Relaxed structures: Ama2 Sr2GeSe4(100) on Fd-3m Si(110)

2 cells of Sr2GeSe4(100) on 4 of Si(110), with [001] along [1-10]; the film is strained by +3.2% and +2.9% in the plane and −2.5% along its normal. The learned potential PET-MAD placed the film on the substrate, for up to three pairs of terminations. DFT then relaxed up to 6 Å on each side of the interface, with the rest of the substrate held and the rest of the film rigid, and the same atoms of each slab alone.

The interface (8 Ge, 8 H, 32 Se, 96 Si and 16 Sr atoms), relaxed in r2SCAN+rVV10:
160
Lattice="7.6806 0 0 0 10.862 0 0 0 56" pbc="T T F"
H 0.008 2.223 6.539
H 3.848 2.223 6.539
H 1.932 4.58 6.539
H 5.772 4.58 6.539
H 0.008 7.654 6.539
H 3.848 7.654 6.539
H 1.932 10.011 6.539
H 5.772 10.011 6.539
Si 1.927 0.02 7.754
Si 5.768 0.02 7.754
Si 0.008 1.355 7.755
Si 3.849 1.355 7.755
Si 1.927 5.451 7.754
Si 5.768 5.451 7.754
Si 0.008 6.786 7.755
Si 3.849 6.786 7.755
Si 0.006 2.723 9.655
Si 3.846 2.723 9.655
Si 1.927 4.077 9.653
Si 5.767 4.077 9.653
Si 0.006 8.154 9.655
Si 3.846 8.154 9.655
Si 1.927 9.508 9.653
Si 5.767 9.508 9.653
Si 1.922 0.004 11.569
Si 5.763 0.004 11.569
Si 0.004 1.359 11.567
Si 3.844 1.359 11.567
Si 1.922 5.435 11.569
Si 5.763 5.435 11.569
Si 0.004 6.79 11.567
Si 3.844 6.79 11.567
Si 0 2.716 13.482
Si 3.84 2.716 13.482
Si 1.92 4.073 13.482
Si 5.76 4.073 13.482
Si 0 8.146 13.482
Si 3.84 8.146 13.482
Si 1.92 9.504 13.482
Si 5.76 9.504 13.482
Si 1.92 0 15.402
Si 5.76 0 15.402
Si 0 1.358 15.402
Si 3.84 1.358 15.402
Si 1.92 5.431 15.402
Si 5.76 5.431 15.402
Si 0 6.789 15.402
Si 3.84 6.789 15.402
Si 0 2.716 17.322
Si 3.84 2.716 17.322
Si 1.92 4.073 17.322
Si 5.76 4.073 17.322
Si 0 8.146 17.322
Si 3.84 8.146 17.322
Si 1.92 9.504 17.322
Si 5.76 9.504 17.322
Si 1.92 0 19.242
Si 5.76 0 19.242
Si 0 1.358 19.242
Si 3.84 1.358 19.242
Si 1.92 5.431 19.242
Si 5.76 5.431 19.242
Si 0 6.789 19.242
Si 3.84 6.789 19.242
Si 0 2.716 21.162
Si 3.84 2.716 21.162
Si 1.92 4.073 21.162
Si 5.76 4.073 21.162
Si 0 8.146 21.162
Si 3.84 8.146 21.162
Si 1.92 9.504 21.162
Si 5.76 9.504 21.162
Si 1.92 0 23.082
Si 5.76 0 23.082
Si 0 1.358 23.082
Si 3.84 1.358 23.082
Si 1.92 5.431 23.082
Si 5.76 5.431 23.082
Si 0 6.789 23.082
Si 3.84 6.789 23.082
Si 0.021 2.723 25.04
Si 3.843 2.719 24.992
Si 1.932 4.084 24.997
Si 5.77 4.057 24.982
Si 0.01 8.108 25.026
Si 3.832 8.151 25.003
Si 1.901 9.509 25.016
Si 5.782 9.481 25.008
Si 1.922 0.052 26.919
Si 5.782 0.119 26.865
Si 3.831 1.385 26.914
Si 5.754 5.41 26.89
Si 0.01 6.724 26.936
Si 3.838 6.753 26.883
Si 0.02 1.426 27.046
Si 1.938 5.356 26.968
Si 5.868 9.267 28.364
Si 5.615 3.951 28.727
Si 1.983 9.373 28.658
Si 3.977 8.125 28.783
Si 0.056 2.941 28.924
Si 2.102 4.035 28.909
Si 0.03 8.044 28.912
Si 3.846 2.447 28.966
Se 5.31 5.396 30.542
Sr 2.167 6.566 30.536
Se 1.61 10.254 30.862
Se 7.594 2.266 31.301
Sr 3.064 2.722 31.965
Ge 6.596 4.276 32.221
Sr 6.879 8.65 32.317
Se 4.959 0.283 32.356
Se 4.054 7.544 32.654
Ge 3.145 9.694 32.658
Se 0.514 5.872 32.934
Se 5.253 3.804 34.091
Se 1.577 9.814 34.413
Sr 6.548 1.038 34.921
Sr 2.595 6.466 35.041
Se 1.587 3.46 35.565
Se 5.428 8.891 35.565
Se 0.281 0.183 37.478
Se 4.654 1.839 37.475
Ge 2.974 3.519 37.476
Sr 6.924 4.469 37.476
Se 4.121 5.614 37.478
Se 0.814 7.27 37.475
Ge 6.814 8.95 37.476
Sr 3.084 9.9 37.476
Se 1.586 3.466 39.388
Se 5.427 8.897 39.388
Sr 6.453 1.059 39.982
Sr 2.613 6.49 39.982
Se 5.426 4.077 40.576
Se 1.586 9.508 40.576
Se 4.646 0.304 42.495
Se 0.26 1.95 42.492
Sr 3.072 3.1 42.493
Ge 6.795 4.049 42.493
Se 0.805 5.735 42.495
Se 4.101 7.381 42.492
Sr 6.913 8.531 42.493
Ge 2.955 9.48 42.493
Se 5.424 4.077 44.409
Se 1.584 9.508 44.409
Sr 6.385 1.098 45.003
Sr 2.763 6.482 45.094
Se 1.588 3.618 45.494
Se 5.555 8.832 45.553
Sr 6.894 4.962 47.074
Sr 3.162 9.728 47.339
Se 0.443 0.263 47.353
Se 4.32 1.791 47.507
Ge 6.937 9.062 47.483
Ge 2.717 3.585 47.569
Se 0.938 7.432 47.659
Se 3.973 5.552 47.845
Se 1.02 3.493 49.225
Se 5.531 9.249 49.367
Sr 6.504 1.31 49.496

The strained slab of Ama2 Sr2GeSe4(100) alone (8 Ge, 32 Se and 16 Sr atoms), relaxed in r2SCAN+rVV10:
56
Lattice="7.6806 0 0 0 10.862 0 0 0 33.6" pbc="T T F"
Sr 2.763 6.258 7.26
Se 1.781 9.163 7.42
Se 4.926 4.04 7.564
Se 0.204 1.968 8.94
Se 4.865 0.113 9.126
Ge 6.635 3.94 9.22
Se 0.582 5.733 9.268
Ge 3.182 9.332 9.307
Se 4.383 7.271 9.427
Sr 7.096 8.673 9.432
Sr 3.121 2.591 9.698
Se 1.798 9.557 11.24
Se 5.501 3.929 11.296
Sr 6.666 1.047 11.693
Sr 2.645 6.433 11.777
Se 1.665 3.446 12.379
Se 5.505 8.877 12.379
Se 0.358 0.168 14.292
Se 4.732 1.825 14.289
Ge 3.051 3.505 14.291
Sr 7.001 4.454 14.291
Se 4.199 5.599 14.292
Se 0.891 7.256 14.289
Ge 6.892 8.936 14.291
Sr 3.161 9.885 14.291
Se 1.664 3.451 16.202
Se 5.504 8.882 16.202
Sr 6.531 1.044 16.797
Sr 2.69 6.475 16.797
Se 5.503 4.062 17.39
Se 1.663 9.493 17.39
Se 4.723 0.289 19.309
Se 0.338 1.936 19.306
Sr 3.15 3.085 19.307
Ge 6.872 4.034 19.308
Se 0.882 5.72 19.309
Se 4.178 7.367 19.306
Sr 6.99 8.516 19.307
Ge 3.032 9.465 19.308
Se 5.502 4.062 21.223
Se 1.661 9.493 21.223
Sr 6.463 1.083 21.817
Sr 2.841 6.467 21.909
Se 1.665 3.603 22.308
Se 5.632 8.818 22.367
Sr 6.971 4.947 23.889
Se 0.52 0.249 24.167
Sr 3.239 9.713 24.154
Se 4.397 1.776 24.322
Ge 7.014 9.047 24.298
Ge 2.795 3.571 24.384
Se 1.016 7.418 24.473
Se 4.05 5.538 24.659
Se 1.097 3.478 26.039
Se 5.608 9.235 26.181
Sr 6.582 1.296 26.311
